Relaxed surfaces of PrPd2Au3 (Imm2)

Miller indices refer to the conventional cell with roughly a = 5.5 Å, b = 5.5 Å, c = 7.7 Å. A slab's termination, or an adsorbate's site, needn't be the most stable one. Unless it was free, the lattice is the bulk crystal's, which may come from another functional.

A (011) slab (6 Au, 4 Pd and 2 Pr atoms), relaxed in RPBE with the first 6 atoms held:
12
Lattice="5.5225 0 0 -2.7613 4.7988 0 0 0 22.9512" pbc="T T F"
Au 0 0.226 6.805
Pd 0 3.325 7.043
Pr 2.761 1.76 7.752
Pd 0 1.742 9.368
Au -1.384 4.153 9.372
Au 1.384 4.153 9.372
Au 2.761 1.7 10.964
Pd 0 0.114 11.649
Pr 0 3.196 12.175
Pd 2.761 3.065 13.694
Au 1.394 0.703 13.991
Au 4.129 0.703 13.991

A (011) slab with C added as an adsorbate (6 Au, 1 C, 4 Pd and 2 Pr atoms), relaxed in RPBE with the first 6 atoms held:
13
Lattice="5.5225 0 0 -2.7613 4.7988 0 0 0 22.9512" pbc="T T F"
Au 1.391 0.787 6.47
Au 4.132 0.787 6.47
Pd 2.761 3.154 6.691
Pr 0 3.277 8.258
Pd 0 0.11 8.815
Au 2.761 1.729 9.372
Pd -0.072 1.828 11.023
Au -1.443 4.243 11.109
Au 1.311 4.206 11.059
Pr 2.732 1.815 12.727
C -1.382 4.161 13.279
Pd 0.212 3.279 13.787
Au 5.243 0.39 13.902

A (011) slab with C added as an adsorbate (6 Au, 1 C, 4 Pd and 2 Pr atoms), relaxed in RPBE with the first 6 atoms held:
13
Lattice="5.5225 0 0 -2.7613 4.7988 0 0 0 22.9512" pbc="T T F"
Au 0 0.226 6.805
Pd 0 3.325 7.043
Pr 2.761 1.76 7.752
Pd 0 1.742 9.368
Au -1.384 4.153 9.372
Au 1.384 4.153 9.372
Au 2.761 1.692 10.968
Pd 0 0.118 11.684
Pr 0 3.188 12.121
Pd 2.761 3.046 13.772
Au 1.343 0.601 14.132
Au 4.179 0.602 14.132
C 2.761 1.684 15.1

A (011) slab with C added as an adsorbate (6 Au, 1 C, 4 Pd and 2 Pr atoms), relaxed in RPBE with the first 6 atoms held:
13
Lattice="5.5225 0 0 -2.7613 4.7988 0 0 0 22.9512" pbc="T T F"
Au 1.391 0.787 6.47
Au 4.132 0.787 6.47
Pd 2.761 3.154 6.691
Pr 0 3.277 8.258
Pd 0 0.11 8.815
Au 2.761 1.729 9.372
Pd -0.022 1.807 10.991
Au -1.403 4.208 11.123
Au 1.348 4.22 11.08
Pr 2.732 1.809 12.705
Pd -0.011 3.207 13.487
C 0.615 1.497 14.037
Au 2.131 4.775 14.195

A (011) slab with C added as an adsorbate (6 Au, 1 C, 4 Pd and 2 Pr atoms), relaxed in RPBE with the first 6 atoms held:
13
Lattice="5.5225 0 0 -2.7613 4.7988 0 0 0 22.9512" pbc="T T F"
Au 0 0.226 6.805
Pd 0 3.325 7.043
Pr 2.761 1.76 7.752
Pd 0 1.742 9.368
Au -1.384 4.153 9.372
Au 1.384 4.153 9.372
Au 2.761 1.678 10.983
Pd 0 0.151 11.66
Pr 0 3.267 12.17
C 0 0.117 13.612
Pd 2.761 2.97 13.671
Au 1.431 0.904 14.813
Au 4.091 0.904 14.813

A (011) slab (6 Au, 4 Pd and 2 Pr atoms), relaxed in RPBE with the first 6 atoms held:
12
Lattice="5.5225 0 0 -2.7613 4.7988 0 0 0 22.9512" pbc="T T F"
Au 1.391 0.787 6.47
Au 4.132 0.787 6.47
Pd 2.761 3.154 6.691
Pr 0 3.277 8.258
Pd 0 0.11 8.815
Au 2.761 1.729 9.372
Pd -0.009 1.801 11.028
Au -1.386 4.203 11.087
Au 1.363 4.207 11.073
Pr 2.746 1.816 12.691
Pd 0.01 3.331 13.397
Au -0.031 0.302 13.634

A (011) slab with CH3 added as an adsorbate (6 Au, 1 C, 3 H, 4 Pd and 2 Pr atoms), relaxed in RPBE with the first 6 atoms held:
16
Lattice="5.5225 0 0 -2.7613 4.7988 0 0 0 22.9512" pbc="T T F"
Au 1.391 0.787 6.47
Au 4.132 0.787 6.47
Pd 2.761 3.154 6.691
Pr 0 3.277 8.258
Pd 0 0.11 8.815
Au 2.761 1.729 9.372
Pd -0.001 1.791 11.035
Au -1.366 4.184 11.072
Au 1.367 4.183 11.073
Pr 2.762 1.809 12.748
Pd -0.001 3.393 13.532
Au 0.001 0.257 13.568
C -0.001 3.412 15.629
H 0.847 2.816 15.996
H -0.941 2.975 15.996
H 0.091 4.444 15.995

A (011) slab with CH3 added as an adsorbate (6 Au, 1 C, 3 H, 4 Pd and 2 Pr atoms), relaxed in RPBE with the first 6 atoms held:
16
Lattice="5.5225 0 0 -2.7613 4.7988 0 0 0 22.9512" pbc="T T F"
Au 0 0.226 6.805
Pd 0 3.325 7.043
Pr 2.761 1.76 7.752
Pd 0 1.742 9.368
Au -1.384 4.153 9.372
Au 1.384 4.153 9.372
Au 2.761 1.724 10.976
Pd 2.761 4.772 11.66
Pr 0 3.231 12.155
Au 1.392 0.852 13.87
Au 4.131 0.852 13.87
Pd 2.76 3.202 14.013
C 2.75 2.949 16.101
H 1.797 3.403 16.406
H -1.918 3.563 16.418
H 2.836 1.932 16.492
